Relaxed crystal structures

SrLaBiTe (P4/mmm), relaxed in r2SCAN+rVV10:
{"group": "P4/mmm", "cell": {"a": 4.687, "c": 6.663}, "sites": [["Sr", "1a", 0, 0, 0], ["La", "1d", 0.5, 0.5, 0.5], ["Bi", "1b", 0, 0, 0.5], ["Te", "1c", 0.5, 0.5, 0]]}

CaThTe2 (P4/mmm), relaxed in r2SCAN+rVV10:
{"group": "P4/mmm", "cell": {"a": 4.45, "c": 6.322}, "sites": [["Ca", "1a", 0, 0, 0], ["Th", "1d", 0.5, 0.5, 0.5], ["Te", "1b", 0, 0, 0.5], ["Te", "1c", 0.5, 0.5, 0]]}

CaThGeTe (P4/mmm), relaxed in r2SCAN+rVV10:
{"group": "P4/mmm", "cell": {"a": 4.334, "c": 6.318}, "sites": [["Ca", "1a", 0, 0, 0], ["Th", "1d", 0.5, 0.5, 0.5], ["Ge", "1b", 0, 0, 0.5], ["Te", "1c", 0.5, 0.5, 0]]}

MgPdTe2 (P4/mmm), relaxed in r2SCAN+rVV10:
{"group": "P4/mmm", "cell": {"a": 4.038, "c": 5.685}, "sites": [["Mg", "1a", 0, 0, 0], ["Pd", "1d", 0.5, 0.5, 0.5], ["Te", "1b", 0, 0, 0.5], ["Te", "1c", 0.5, 0.5, 0]]}

KSrAuTe (P4/mmm), relaxed in r2SCAN+rVV10:
{"group": "P4/mmm", "cell": {"a": 4.659, "c": 6.676}, "sites": [["Sr", "1a", 0, 0, 0], ["K", "1d", 0.5, 0.5, 0.5], ["Au", "1b", 0, 0, 0.5], ["Te", "1c", 0.5, 0.5, 0]]}

RbSrAuTe (P4/mmm), relaxed in r2SCAN+rVV10:
{"group": "P4/mmm", "cell": {"a": 4.703, "c": 6.915}, "sites": [["Sr", "1a", 0, 0, 0], ["Rb", "1d", 0.5, 0.5, 0.5], ["Au", "1b", 0, 0, 0.5], ["Te", "1c", 0.5, 0.5, 0]]}

RbSrAuTe (P4/mmm), relaxed in r2SCAN:
{"group": "P4/mmm", "cell": {"a": 4.74, "c": 6.996}, "sites": [["Sr", "1a", 0, 0, 0], ["Rb", "1d", 0.5, 0.5, 0.5], ["Au", "1b", 0, 0, 0.5], ["Te", "1c", 0.5, 0.5, 0]]}
